Relaxed point defects in Ba2Nb2O7 (C2/m)

Each is one defect in a periodic cell, named by the atoms that it adds and removes. Nearby atoms may have rearranged, and its site needn't be the most stable one. Unless it was free, the lattice is the bulk crystal's, which may come from another functional.

Bi in place of one Ba atom (Ba9BiNb10O35, charge -1), loosely relaxed in HSE06:
55
Lattice="0 10.4999 0 9.0974 0 -5.3196 -1.8056 5.2499 -10.6977" pbc="T T T"
Bi 7.063 7.882 -15.32
Nb 4.616 10.564 -13.821
O 6.724 4.694 -12.974
Nb 4.875 5.207 -12.851
O 1.562 5.291 -12.292
O 5.5 10.477 -12.213
O 0.773 8.981 -12.079
O 4.597 6.751 -11.876
O 0.529 11.996 -11.873
O 4.301 14.261 -11.868
Ba 6.155 12.667 -10.794
Ba 2.203 7.34 -10.704
Ba -1.789 12.422 -10.659
Ba 6.207 8.447 -10.628
Ba 2.089 13.741 -10.627
O -0.079 6.788 -9.583
O 7.851 6.699 -9.547
O 3.847 12.046 -9.457
O -0.305 14.376 -9.535
O 7.876 3.66 -9.436
O 3.899 9.014 -9.43
O 2.901 5.28 -9.113
O -1.353 10.193 -9.011
O 6.752 10.651 -8.983
Nb 7.585 5.218 -8.479
Nb -0.685 5.336 -8.491
Nb 3.525 10.532 -8.47
O 1.618 10.484 -8.098
O 5.716 5.229 -7.923
Nb -0.249 10.443 -7.561
Nb 3.827 5.254 -7.539
Nb 7.803 10.507 -7.486
O 8.624 5.344 -7.01
O 0.415 5.353 -7.026
O 4.449 10.533 -6.88
O -0.609 12.041 -6.737
O 3.417 3.734 -6.581
O 7.466 8.917 -6.633
O 3.474 6.765 -6.546
O -0.51 9.074 -6.376
O 7.571 1.401 -6.276
Ba 1.056 3.215 -5.41
Ba 5.102 2.073 -5.306
Ba 1.125 7.305 -5.343
Ba 5.137 8.453 -5.313
O 2.741 1.5 -4.194
O 6.717 3.836 -4.186
O 2.805 8.981 -4.112
O 6.84 6.863 -4.014
O 1.674 5.245 -3.835
O 5.761 10.502 -3.76
Nb 2.425 10.509 -3.163
O 4.533 5.442 -2.818
O 0.536 10.45 -2.76
Nb 2.666 5.289 -2.273

Bi in place of one Ba atom (Ba9BiNb10O35, charge +3), relaxed in HSE06:
55
Lattice="0 10.4999 0 9.0974 0 -5.3196 -1.8056 5.2499 -10.6977" pbc="T T T"
Nb 4.652 10.234 -13.848
O 6.17 5.262 -13.491
Nb 4.297 5.326 -12.75
O 5.646 10.346 -12.34
O 2.122 5.35 -12.248
O 0.615 11.787 -11.971
O 4.445 6.86 -11.757
O 4.379 14.271 -11.789
O 0.104 8.837 -11.744
Ba 6.14 12.552 -10.762
Ba 2.081 13.733 -10.573
Ba 2.126 7.359 -10.491
Ba 6.271 8.376 -10.474
O -0.484 14.605 -9.573
O 7.875 3.712 -9.512
O -0.808 7.199 -9.546
O 3.811 12.004 -9.473
O 3.927 9.017 -9.441
O -1.222 10.176 -9.394
O 2.798 5.295 -9.059
O 7.977 6.676 -9.105
O 7.393 10.752 -8.97
Nb -1.087 5.506 -8.562
Nb 3.47 10.505 -8.474
Nb 7.611 5.071 -8.342
O 1.556 10.36 -8.084
O 5.745 5.117 -7.942
Nb -0.31 10.32 -7.683
Nb 3.832 5.257 -7.549
Nb 8.389 10.756 -7.459
O -0.09 5.502 -7.052
O 4.503 10.548 -6.963
O -0.67 11.923 -6.914
O 3.379 3.77 -6.578
O 8.52 4.924 -6.631
O 3.489 6.756 -6.551
O 8.11 1.951 -6.478
O -0.577 8.956 -6.519
O 7.781 9.357 -6.449
Ba 1.032 3.127 -5.551
Ba 5.175 2.109 -5.529
Ba 5.219 8.484 -5.451
Ba 1.161 7.302 -5.26
O 2.853 1.604 -4.268
O 7.197 3.585 -4.28
O 2.923 9.014 -4.229
O 6.687 6.535 -4.056
O 5.179 10.596 -3.775
O 1.659 5.091 -3.687
Nb 3.003 10.573 -3.272
O 4.554 4.727 -2.664
O 1.132 10.507 -2.529
Nb 2.651 4.984 -2.177
Bi 0.005 3.381 -0.003
Ba 0.005 7.35 -0.006

Bi in place of one Ba atom (Ba9BiNb10O35, charge -2, atomic moments summing to 0.7 μB), loosely relaxed in HSE06:
55
Lattice="0 10.4999 0 9.0974 0 -5.3196 -1.8056 5.2499 -10.6977" pbc="T T T"
Bi 7.075 7.632 -14.719
Nb 4.552 10.585 -13.842
Nb 4.972 5.137 -12.9
O 6.789 4.381 -12.796
O 5.462 10.648 -12.257
O 1.37 5.198 -12.203
O 0.759 8.969 -12.154
O 4.273 14.186 -12.011
O 4.542 6.611 -11.875
O 0.519 12.018 -11.765
Ba 6.168 8.458 -10.91
Ba 6.253 12.743 -10.86
Ba 2.102 7.27 -10.684
Ba 2.151 13.679 -10.601
O 7.778 6.79 -9.599
O 3.85 9.013 -9.618
O 3.979 12.093 -9.495
O 7.873 3.784 -9.414
O -0.194 14.273 -9.425
O 6.63 10.493 -9.258
O 2.953 5.222 -9.102
O 0.006 6.698 -9.146
O -1.311 10.844 -8.908
Nb 3.604 10.532 -8.602
Nb 7.576 5.335 -8.473
Nb -0.63 5.112 -8.258
O 1.706 10.622 -8.24
O 5.732 5.302 -7.816
Nb 7.652 10.49 -7.725
Nb -0.131 10.65 -7.562
Nb 3.832 5.252 -7.5
O 8.732 5.483 -7.095
O 4.448 10.448 -6.971
O 7.272 1.482 -6.783
O 0.471 5.116 -6.795
O 7.358 8.98 -6.7
O 3.399 6.793 -6.593
O -0.487 9.105 -6.622
O 3.462 3.753 -6.495
O -0.362 12.063 -6.411
Ba 5.176 2.019 -5.373
Ba 1.056 7.334 -5.443
Ba 9.064 7.353 -5.351
Ba 5.087 8.442 -5.352
Ba 1.178 3.198 -5.103
O 6.748 6.737 -4.271
O 2.868 1.393 -4.134
O 2.755 8.9 -4.075
O 6.588 3.685 -3.922
O 1.711 5.403 -3.818
O 5.907 10.446 -3.831
Nb 2.354 10.435 -3.143
O 0.444 10.495 -2.922
O 4.493 5.567 -2.748
Nb 2.634 5.357 -2.222

Bi in place of one Ba atom (Ba9BiNb10O35, charge -3), loosely relaxed in HSE06:
55
Lattice="0 10.4999 0 9.0974 0 -5.3196 -1.8056 5.2499 -10.6977" pbc="T T T"
Ba 7.102 12.8 -15.745
Bi 7.269 6.694 -15.613
Nb 4.041 10.82 -13.557
Nb 5.117 5.057 -13.062
O 6.905 4.223 -12.899
O 2.346 11.427 -12.883
O 1.43 5.209 -12.277
O 5.29 10.728 -12.198
O 4.405 14.135 -12.133
O 4.742 6.536 -12.03
O 0.712 9.278 -11.859
O 0.133 12.419 -11.72
Ba 6.182 8.513 -11.081
Ba 6.339 12.743 -10.851
Ba 2.116 7.3 -10.778
Ba 2.219 13.606 -10.799
O 7.818 6.817 -9.603
O 3.925 8.996 -9.639
O 4.047 12.096 -9.55
O 7.948 3.858 -9.356
O 3.212 5.185 -9.253
O 6.744 10.469 -9.295
O 0.219 6.524 -9.15
O 0.173 13.986 -9.133
O -1.313 10.896 -8.851
Nb 3.625 10.545 -8.667
Nb 7.717 5.413 -8.427
Nb -0.465 4.963 -8.283
O 1.724 10.611 -8.348
O 5.911 5.37 -7.701
Nb 7.732 10.405 -7.744
Nb 3.967 5.245 -7.597
Nb -0.074 10.674 -7.578
O 4.398 10.51 -7.008
O 7.341 8.836 -6.861
O 7.202 1.367 -6.773
O 0.412 5.167 -6.665
O 3.391 6.77 -6.743
O -0.452 9.111 -6.671
O 3.54 3.754 -6.607
O -0.269 12.043 -6.358
Ba 1.1 7.366 -5.498
Ba 5.059 8.442 -5.523
Ba 5.246 2.082 -5.279
Ba 1.293 3.266 -5.129
O 6.447 6.687 -4.218
O 2.841 8.932 -4.181
O 2.895 1.419 -4.144
O 5.97 10.363 -3.952
O 1.818 5.464 -3.825
O 5.589 3.893 -3.488
Nb 2.389 10.423 -3.205
O 0.477 10.411 -3.102
Nb 2.208 5.607 -2.003
O -0.068 5.57 -1.804

F in place of one O atom (Ba10FNb10O34, charge +1), loosely relaxed in r2SCAN:
55
Lattice="0 10.4999 0 9.0974 0 -5.3196 -1.8056 5.2499 -10.6977" pbc="T T T"
Ba 7.278 12.613 -16.004
Nb 4.677 10.51 -13.802
O 7.076 5.338 -13.563
O 2.801 10.501 -13.256
Nb 5.145 5.287 -13.054
O 5.705 10.491 -12.273
O 1.538 5.224 -12.148
O 4.678 6.785 -12.071
O 4.71 14.322 -12.012
O 0.511 9.013 -11.865
O 0.514 12.064 -11.915
Ba 2.344 7.397 -10.898
Ba 2.3 13.633 -10.763
Ba 6.261 8.426 -10.723
Ba 6.244 12.579 -10.721
F -0.033 6.839 -9.616
O 3.932 8.934 -9.473
O 3.929 12.007 -9.499
O 7.786 6.739 -9.378
O 7.786 3.739 -9.325
O 0.027 14.036 -9.267
O -1.228 10.504 -9.156
O 6.735 10.495 -9.125
O 2.151 5.369 -8.969
Nb -0.077 5.166 -8.478
Nb 3.589 10.479 -8.505
Nb 7.279 5.257 -8.409
O 5.298 5.274 -8.23
O 1.687 10.48 -8.118
Nb 3.475 5.273 -7.564
Nb -0.196 10.461 -7.619
Nb 7.705 10.505 -7.556
O 4.523 10.497 -6.91
O 8.166 5.287 -6.794
O 0.488 5.157 -6.749
O -0.5 8.887 -6.688
O 7.374 1.536 -6.575
O 3.276 3.739 -6.586
O 7.396 8.978 -6.567
O 3.307 6.726 -6.466
O -0.511 11.922 -6.53
Ba 5.07 2.104 -5.357
Ba 9.032 3.208 -5.379
Ba 5.09 8.411 -5.335
Ba 1.043 3.083 -5.154
Ba 1.045 7.35 -5.153
O 6.764 3.745 -4.126
O 6.786 6.805 -4.071
O 2.846 1.526 -3.984
O 2.81 8.98 -4.036
O 5.88 10.51 -3.85
O 1.72 5.231 -3.717
Nb 2.42 10.491 -3.048
O 0.511 10.518 -2.693
Nb 2.707 5.272 -2.169

F in place of one O atom (Ba10FNb10O34, charge -1), loosely relaxed in r2SCAN:
55
Lattice="0 10.4999 0 9.0974 0 -5.3196 -1.8056 5.2499 -10.6977" pbc="T T T"
Ba 7.194 12.602 -15.885
Ba 7.198 8.295 -15.778
Nb 4.392 10.501 -13.758
O 6.71 6.478 -13.692
Nb 5.156 5.29 -13.024
O 5.506 10.484 -12.296
O 1.254 5.247 -12.186
O 4.575 14.262 -12.027
O 4.582 6.668 -11.867
O 0.414 8.901 -11.774
O 0.417 12.039 -11.795
Ba 6.332 8.337 -10.932
Ba 6.291 12.683 -10.946
Ba 2.292 7.285 -10.749
Ba 2.24 13.722 -10.748
O 4.028 8.932 -9.624
O 4.012 12.08 -9.618
F -0.006 6.741 -9.451
O 7.933 3.658 -9.369
O 7.927 6.741 -9.383
O -0.321 14.329 -9.426
O 3.003 5.234 -9.154
O -1.002 10.479 -9.161
O 6.414 10.491 -9.165
Nb 3.899 10.503 -8.654
Nb 7.718 5.2 -8.377
Nb -0.87 5.174 -8.281
O 1.982 10.494 -8.156
O 5.85 5.191 -7.805
Nb 0.082 10.459 -7.676
Nb 3.918 5.212 -7.557
Nb 7.502 10.491 -7.631
O 4.734 10.497 -6.973
O 8.777 5.197 -6.838
O 0.083 5.177 -6.713
O -0.321 8.936 -6.703
O 7.36 1.519 -6.606
O 3.426 3.713 -6.592
O 3.45 6.709 -6.574
O 7.346 8.949 -6.626
O -0.361 11.912 -6.626
Ba 5.072 2.016 -5.295
Ba 1.113 3.149 -5.345
Ba 1.129 7.235 -5.343
Ba 5.053 8.46 -5.294
O 2.729 1.461 -4.083
O 6.589 3.784 -4.106
O 6.599 6.74 -4.075
O 2.706 8.96 -4.059
O 5.924 10.47 -3.868
O 1.528 5.198 -3.699
Nb 2.207 10.473 -3.117
O 0.264 10.487 -2.931
O 4.311 5.22 -2.526
Nb 2.405 5.212 -2.051

F in place of one O atom (Ba10FNb10O34, atomic moments summing to 0.9 μB), loosely relaxed in r2SCAN:
55
Lattice="0 10.4999 0 9.0974 0 -5.3196 -1.8056 5.2499 -10.6977" pbc="T T T"
Ba 7.28 12.637 -15.999
Nb 4.673 10.51 -13.801
O 7.028 5.253 -13.394
O 2.797 10.505 -13.267
Nb 5.141 5.261 -13.009
O 5.703 10.504 -12.274
O 1.483 5.248 -12.179
O 4.644 6.761 -12.009
O 4.642 14.269 -11.999
O 0.519 8.975 -11.87
O 0.496 12.024 -11.917
Ba 2.309 7.338 -10.81
Ba 2.277 13.64 -10.79
Ba 6.244 8.41 -10.747
Ba 6.235 12.612 -10.742
F -0.094 6.934 -9.534
O 3.921 8.951 -9.487
O 3.922 12.018 -9.498
O -0.003 14.078 -9.473
O 7.771 6.761 -9.363
O 7.779 3.756 -9.342
O -1.228 10.5 -9.159
O 6.673 10.503 -9.138
O 2.312 5.272 -9.014
Nb -0.03 5.133 -8.471
Nb 3.594 10.49 -8.507
Nb 7.293 5.265 -8.396
O 5.333 5.257 -8.141
O 1.692 10.487 -8.102
Nb -0.198 10.482 -7.621
Nb 7.674 10.507 -7.588
Nb 3.485 5.248 -7.512
O 4.531 10.499 -6.912
O 8.22 5.28 -6.804
O 0.685 5.241 -6.736
O 7.375 1.541 -6.602
O -0.512 8.942 -6.645
O 7.382 8.976 -6.601
O -0.525 11.967 -6.571
O 3.336 3.715 -6.509
O 3.337 6.762 -6.479
Ba 9.041 3.19 -5.369
Ba 5.091 2.074 -5.317
Ba 5.099 8.426 -5.321
Ba 1.034 3.137 -5.209
Ba 1.043 7.334 -5.189
O 6.772 3.738 -4.11
O 6.781 6.792 -4.086
O 2.808 8.992 -4.055
O 2.815 1.534 -4.025
O 5.931 10.498 -3.866
O 1.711 5.223 -3.712
Nb 2.384 10.504 -3.085
O 0.465 10.512 -2.77
Nb 2.701 5.242 -2.167

F in place of one O atom (Ba10FNb10O34, charge +1), relaxed in HSE06:
55
Lattice="0 10.4999 0 9.0974 0 -5.3196 -1.8056 5.2499 -10.6977" pbc="T T T"
Nb 4.708 10.499 -13.82
O 7.106 5.25 -13.332
O 2.838 10.497 -13.301
Nb 5.163 5.25 -12.952
O 5.717 10.499 -12.287
O 1.609 5.252 -12.189
O 4.683 6.723 -11.962
O 4.682 14.274 -11.968
O 0.563 8.986 -11.928
O 0.563 12.007 -11.924
Ba 2.287 7.357 -10.788
Ba 2.286 13.643 -10.793
Ba 6.236 8.452 -10.703
Ba 6.237 12.547 -10.702
O -0.11 6.727 -9.653
O -0.11 14.268 -9.654
O 3.9 8.978 -9.459
O 3.897 12.023 -9.46
O 7.78 3.765 -9.401
O 7.785 6.749 -9.387
O -1.211 10.5 -9.132
O 6.804 10.499 -9.113
O 2.125 5.246 -8.803
Nb -0.142 5.248 -8.631
Nb 7.28 5.254 -8.454
Nb 3.55 10.5 -8.481
O 5.313 5.253 -8.226
O 1.659 10.497 -8.089
Nb -0.21 10.499 -7.589
Nb 7.767 10.499 -7.555
Nb 3.524 5.249 -7.497
O 8.174 5.248 -6.863
O 4.482 10.501 -6.9
F 0.473 5.249 -6.691
O 7.428 1.521 -6.586
O -0.495 8.976 -6.591
O 7.426 8.979 -6.585
O -0.493 12.02 -6.587
O 3.33 3.773 -6.457
O 3.327 6.725 -6.458
Ba 9.083 3.204 -5.38
Ba 9.082 7.295 -5.381
Ba 5.135 2.057 -5.316
Ba 5.133 8.444 -5.316
Ba 1.067 3.092 -5.108
Ba 1.068 7.409 -5.108
O 6.802 3.73 -4.111
O 6.8 6.77 -4.11
O 2.849 1.511 -4.02
O 2.851 8.987 -4.017
O 5.996 10.503 -3.804
O 1.762 5.25 -3.736
Nb 2.458 10.5 -3.052
O 0.56 10.497 -2.704
Nb 2.758 5.248 -2.2

F in place of one O atom (Ba10FNb10O34, atomic moments summing to 0.9 μB), loosely relaxed in HSE06:
55
Lattice="0 10.4999 0 9.0974 0 -5.3196 -1.8056 5.2499 -10.6977" pbc="T T T"
Nb 4.698 10.5 -13.829
O 6.976 5.256 -13.383
O 2.827 10.496 -13.317
Nb 5.123 5.252 -12.97
O 5.698 10.498 -12.29
O 1.557 5.251 -12.219
O 4.648 6.748 -11.979
O 0.55 8.986 -11.959
O 0.551 12.01 -11.955
O 4.648 14.258 -11.975
Ba 2.255 7.35 -10.772
Ba 2.254 13.652 -10.772
Ba 6.231 8.41 -10.74
Ba 6.229 12.588 -10.741
O -0.039 6.895 -9.53
O 3.909 8.975 -9.477
O 3.903 12.016 -9.485
O -0.041 14.116 -9.536
O 7.818 3.748 -9.396
O 7.819 6.752 -9.392
O -1.212 10.5 -9.127
O 6.764 10.499 -9.141
O 2.241 5.25 -8.859
Nb -0.106 5.254 -8.652
Nb 7.338 5.249 -8.451
Nb 3.57 10.497 -8.499
O 5.378 5.249 -8.237
O 1.68 10.493 -8.095
Nb -0.193 10.496 -7.598
Nb 7.74 10.499 -7.59
Nb 3.576 5.247 -7.532
O 8.234 5.25 -6.862
O 4.499 10.501 -6.913
O 7.419 1.519 -6.612
F 0.419 5.245 -6.628
O -0.5 8.994 -6.583
O 7.418 8.979 -6.613
O -0.496 11.998 -6.579
O 3.366 3.771 -6.488
O 3.365 6.72 -6.483
Ba 5.14 2.053 -5.309
Ba 5.139 8.445 -5.311
Ba 1.07 3.115 -5.188
Ba 1.07 7.382 -5.188
O 2.823 1.512 -4.059
O 6.796 3.733 -4.12
O 6.796 6.771 -4.113
O 2.823 8.985 -4.057
O 1.772 5.25 -3.776
O 5.926 10.498 -3.833
Nb 2.429 10.499 -3.092
O 0.529 10.498 -2.754
Nb 2.744 5.249 -2.227
Ba 0.013 3.154 -0.013
Ba 0.013 7.347 -0.01

F in place of one O atom (Ba10FNb10O34, charge -1), loosely relaxed in HSE06:
55
Lattice="0 10.4999 0 9.0974 0 -5.3196 -1.8056 5.2499 -10.6977" pbc="T T T"
Ba 7.273 8.338 -15.904
Ba 7.271 12.638 -15.915
O 6.485 5.307 -14.54
Nb 4.573 10.497 -13.756
O 2.682 10.494 -13.291
Nb 5.082 5.258 -13.002
O 1.341 5.252 -12.154
O 5.573 10.496 -12.227
O 4.651 6.748 -11.999
O 4.649 14.265 -11.998
O 0.518 8.966 -11.84
O 0.52 12.02 -11.835
Ba 6.276 8.364 -10.733
Ba 6.271 12.639 -10.746
Ba 2.22 13.734 -10.657
Ba 2.221 7.267 -10.646
O 3.929 8.968 -9.506
O 3.925 12.031 -9.51
O 7.979 3.727 -9.371
O 7.983 6.775 -9.36
O -0.132 6.862 -9.176
O -0.16 14.164 -9.215
O 3.01 5.245 -9.11
O -1.153 10.493 -9.081
O 6.655 10.5 -9.123
Nb -0.841 5.261 -8.552
Nb 3.657 10.5 -8.523
Nb 7.685 5.247 -8.38
O 1.773 10.495 -8.057
O 5.809 5.248 -7.883
Nb -0.115 10.498 -7.572
Nb 7.648 10.499 -7.576
Nb 3.912 5.246 -7.516
F 0.547 5.245 -6.935
O 4.585 10.499 -6.933
O 8.659 5.238 -6.822
O 7.363 1.543 -6.621
O 7.364 8.958 -6.612
O 3.49 3.745 -6.541
O 3.488 6.748 -6.545
O -0.465 9.028 -6.534
O -0.464 11.979 -6.55
Ba 1.132 3.19 -5.372
Ba 1.132 7.305 -5.375
Ba 5.114 2.006 -5.233
Ba 5.11 8.486 -5.236
O 2.705 1.511 -4.077
O 6.736 3.75 -4.06
O 6.736 6.749 -4.054
O 2.705 8.975 -4.066
O 1.667 5.249 -3.717
O 5.59 10.492 -3.68
Nb 2.329 10.496 -3.1
O 0.426 10.498 -2.766
Nb 2.603 5.244 -2.127

I in place of one O atom (Ba10INb10O34, charge +1), loosely relaxed in r2SCAN:
55
Lattice="0 10.4999 0 9.0974 0 -5.3196 -1.8056 5.2499 -10.6977" pbc="T T T"
Ba 7.201 8.382 -15.952
Ba 7.203 12.593 -15.945
Nb 4.585 10.488 -13.689
O 2.71 10.484 -13.075
Nb 3.951 5.242 -12.691
I 7.044 5.231 -12.694
O 1.961 5.245 -12.301
O 5.652 10.487 -12.193
O 4.307 6.878 -11.893
O 4.305 14.11 -11.887
Ba 2.204 7.743 -10.722
Ba 6.249 8.34 -10.731
Ba 6.248 12.634 -10.729
Ba 2.201 13.244 -10.728
O 0.037 6.807 -9.625
O 0.038 14.175 -9.628
O 4.025 8.957 -9.369
O 4.018 12.012 -9.381
O 7.817 3.735 -9.289
O 2.453 5.243 -9.279
O 7.82 6.746 -9.289
O -1.197 10.485 -9.16
O 6.917 10.49 -9.175
Nb 0.5 5.241 -8.786
Nb 7.285 5.242 -8.357
Nb 3.633 10.487 -8.41
O 1.7 10.484 -8.172
O 5.311 5.243 -8.143
Nb -0.185 10.483 -7.621
Nb 7.837 10.485 -7.585
Nb 3.451 5.242 -7.502
O 1.228 5.247 -7.003
O 4.533 10.492 -6.812
O 8.156 5.24 -6.732
O 7.434 1.49 -6.602
O -0.513 8.963 -6.627
O 7.436 8.969 -6.617
O -0.513 12.001 -6.624
O 3.422 3.703 -6.514
O 3.428 6.77 -6.498
Ba 5.159 2.118 -5.395
Ba 5.163 8.364 -5.394
Ba 1.025 3.155 -5.283
Ba 1.033 7.327 -5.272
O 2.784 1.49 -4.139
O 2.786 9.001 -4.141
O 6.712 3.728 -3.999
O 6.711 6.758 -3.986
O 1.749 5.236 -3.894
O 5.59 10.491 -3.826
Nb 2.528 10.495 -3.132
O 0.703 10.491 -2.574
Nb 2.574 5.235 -2.26
O 2.118 3.707 -1.327
O 2.119 6.763 -1.325

I in place of one O atom (Ba10INb10O34, charge -1, atomic moments summing to 1.7 μB), loosely relaxed in r2SCAN:
55
Lattice="0 10.4999 0 9.0974 0 -5.3196 -1.8056 5.2499 -10.6977" pbc="T T T"
Ba 7.28 8.346 -15.955
Ba 7.278 12.647 -15.961
Nb 4.619 10.502 -13.764
I 6.702 5.28 -13.466
O 2.718 10.496 -13.286
Nb 3.918 5.248 -12.599
O 1.86 5.247 -12.188
O 5.614 10.5 -12.213
O 4.299 6.971 -11.937
O 4.307 14.025 -11.943
Ba 2.196 7.628 -10.683
Ba 6.211 8.354 -10.739
Ba 6.213 12.644 -10.738
Ba 2.197 13.372 -10.688
O 7.798 3.756 -9.385
O 7.798 6.748 -9.378
O 0.101 6.976 -9.419
O 4.002 8.988 -9.366
O 4.002 12.01 -9.373
O 0.093 14.023 -9.429
O 2.531 5.244 -9.181
O -1.224 10.499 -9.168
O 7.092 10.499 -9.217
Nb 0.471 5.246 -8.765
Nb 7.303 5.25 -8.4
Nb 3.599 10.501 -8.392
O 5.36 5.251 -8.16
O 1.675 10.5 -8.096
Nb -0.227 10.497 -7.618
Nb 7.997 10.499 -7.606
Nb 3.468 5.244 -7.428
O 1.362 5.249 -6.959
O 8.211 5.248 -6.791
O 4.552 10.504 -6.828
O 7.497 1.498 -6.631
O -0.581 8.983 -6.63
O 7.496 9.001 -6.631
O -0.581 12.009 -6.626
O 3.53 3.684 -6.445
O 3.535 6.794 -6.427
Ba 1.024 3.185 -5.37
Ba 1.024 7.308 -5.368
Ba 5.18 2.056 -5.305
Ba 5.177 8.442 -5.314
O 2.666 8.953 -4.252
O 2.675 1.562 -4.229
O 6.778 3.742 -4.059
O 6.778 6.766 -4.053
O 1.645 5.245 -3.85
O 4.84 10.493 -3.711
Nb 2.736 10.5 -3.249
O 0.843 10.497 -2.519
Nb 2.6 5.247 -2.287
O 2.197 3.738 -1.306
O 2.2 6.76 -1.312

I in place of one O atom (Ba10INb10O34, atomic moments summing to 0.9 μB), loosely relaxed in r2SCAN:
55
Lattice="0 10.4999 0 9.0974 0 -5.3196 -1.8056 5.2499 -10.6977" pbc="T T T"
Ba 7.257 8.369 -15.971
Ba 7.257 12.627 -15.973
Nb 4.613 10.502 -13.754
I 6.703 5.273 -13.446
O 2.717 10.498 -13.248
Nb 3.925 5.248 -12.613
O 1.919 5.247 -12.164
O 5.613 10.499 -12.207
O 4.308 6.9 -11.855
O 4.313 14.098 -11.854
Ba 2.197 7.698 -10.688
Ba 6.233 8.373 -10.723
Ba 6.235 12.624 -10.722
Ba 2.197 13.302 -10.688
O 0.092 6.909 -9.515
O 0.087 14.085 -9.512
O 7.779 3.76 -9.367
O 7.778 6.742 -9.361
O 4.02 8.984 -9.354
O 4.019 12.009 -9.361
O 2.486 5.246 -9.209
O -1.225 10.498 -9.171
O 7.122 10.499 -9.221
Nb 0.476 5.247 -8.772
Nb 7.271 5.249 -8.388
Nb 3.603 10.499 -8.386
O 5.314 5.248 -8.13
O 1.673 10.497 -8.131
Nb -0.222 10.496 -7.626
Nb 8.027 10.499 -7.614
Nb 3.437 5.247 -7.445
O 1.265 5.249 -6.964
O 8.181 5.248 -6.784
O 4.538 10.501 -6.813
O 7.516 1.492 -6.644
O -0.567 8.973 -6.645
O 7.516 9.006 -6.645
O -0.565 12.017 -6.641
O 3.469 3.698 -6.459
O 3.473 6.789 -6.446
Ba 5.184 2.085 -5.369
Ba 5.183 8.413 -5.372
Ba 1.018 3.162 -5.316
Ba 1.017 7.333 -5.314
O 2.735 1.551 -4.213
O 2.727 8.961 -4.23
O 6.76 3.732 -4.043
O 6.762 6.775 -4.036
O 1.657 5.246 -3.866
O 4.936 10.496 -3.715
Nb 2.763 10.501 -3.23
O 0.889 10.501 -2.542
Nb 2.593 5.249 -2.293
O 2.178 3.739 -1.319
O 2.18 6.765 -1.326

I in place of one O atom (Ba10INb10O34, charge -3, atomic moments summing to 1.7 μB), loosely relaxed in r2SCAN:
55
Lattice="0 10.4999 0 9.0974 0 -5.3196 -1.8056 5.2499 -10.6977" pbc="T T T"
O 5.04 12.276 -14.678
O 7.319 10.586 -14.187
O 6.751 4.774 -13.87
Nb 5.076 10.575 -13.87
O 3.018 10.495 -13.392
Nb 5.026 5.11 -13.115
O 1.475 5.239 -12.296
O 4.891 6.718 -12.157
O 0.651 8.987 -12.084
O 5.635 10.541 -12.046
O 0.609 12 -11.981
O 4.507 14.231 -11.979
Ba 2.504 7.325 -11.102
Ba 2.161 13.736 -10.695
Ba -1.773 12.734 -10.585
Ba 6.114 8.478 -10.543
Ba 6.07 12.697 -10.514
O 7.794 6.659 -9.648
O 3.043 5.373 -9.415
O 3.663 9.009 -9.419
O 3.706 12.01 -9.425
O 7.872 3.662 -9.033
O 6.692 10.576 -9.044
O 0.149 13.379 -8.868
I -0.045 7.465 -8.764
Nb 7.32 5.341 -8.412
Nb 3.28 10.526 -8.405
Nb -0.307 4.563 -8.255
O 5.475 5.358 -8.027
O 1.394 10.606 -7.931
Nb 3.325 5.259 -7.565
Nb 7.751 10.515 -7.542
Nb -0.51 10.613 -7.366
O 1.332 5.173 -7.136
O 4.318 10.505 -6.865
O 8.274 5.628 -6.834
O 3.524 3.591 -6.718
O 7.405 8.928 -6.659
O 7.412 1.5 -6.485
O 3.453 6.819 -6.542
O -0.761 12.099 -6.324
O -0.608 9.257 -6.114
Ba 8.987 3.436 -5.764
Ba 1.088 3.221 -5.359
Ba 1.079 7.303 -5.42
Ba 5.108 8.369 -5.39
Ba 5.111 2.131 -5.323
O 6.858 3.769 -4.235
O 2.748 8.94 -4.187
O 2.782 1.555 -4.145
O 1.929 5.293 -3.879
O 5.591 10.467 -3.813
Nb 2.409 10.488 -3.231
O 0.516 10.539 -2.784
Nb 2.939 5.289 -2.318

I in place of one O atom (Ba10INb10O34, charge -2, atomic moments summing to 0.8 μB), loosely relaxed in r2SCAN:
55
Lattice="0 10.4999 0 9.0974 0 -5.3196 -1.8056 5.2499 -10.6977" pbc="T T T"
Ba 7.202 12.551 -15.855
Ba 7.184 8.226 -15.801
O 6.693 6.049 -14.228
Nb 4.448 10.428 -13.743
O 2.566 10.281 -13.201
Nb 5.115 5.204 -13.094
O 1.369 5.205 -12.212
O 5.478 10.437 -12.222
O 4.943 6.72 -11.996
O 4.427 14.282 -12.036
O 0.376 8.785 -11.897
O 0.457 11.916 -11.743
Ba 2.589 7.358 -11.327
Ba 6.213 12.734 -10.952
Ba 6.337 8.404 -10.635
Ba 2.136 13.755 -10.594
O 3.886 9.069 -9.675
O 3.987 12.127 -9.552
O -0.261 14.277 -9.55
O 7.911 3.591 -9.292
O 3.182 5.342 -9.266
O 7.91 6.693 -9.266
O 6.628 10.585 -9.162
O -1.31 10.408 -8.965
I 0.772 7.55 -8.628
Nb 3.628 10.574 -8.622
Nb 7.68 5.129 -8.303
Nb -1.077 4.813 -8.16
O 1.764 10.777 -8.115
O 5.832 5.127 -7.689
Nb 3.892 5.19 -7.577
Nb -0.113 10.499 -7.551
Nb 7.647 10.514 -7.629
O 4.574 10.465 -7.022
O 8.74 5.129 -6.778
O 3.325 3.638 -6.731
O 7.372 8.944 -6.678
O -0.487 12.095 -6.716
O 7.366 1.534 -6.623
O -0.095 5.031 -6.577
O 3.444 6.617 -6.49
O -0.436 9.285 -6.176
Ba 5.079 2.001 -5.401
Ba 5.072 8.429 -5.355
Ba 1.092 3.105 -5.314
Ba 1.047 7.186 -5.32
O 2.824 1.468 -4.072
O 6.611 3.699 -4.089
O 6.574 6.686 -4.06
O 2.734 8.896 -4.094
O 5.749 10.45 -3.903
O 1.575 5.182 -3.699
Nb 2.337 10.437 -3.149
O 0.425 10.522 -2.858
Nb 2.461 5.137 -2.069
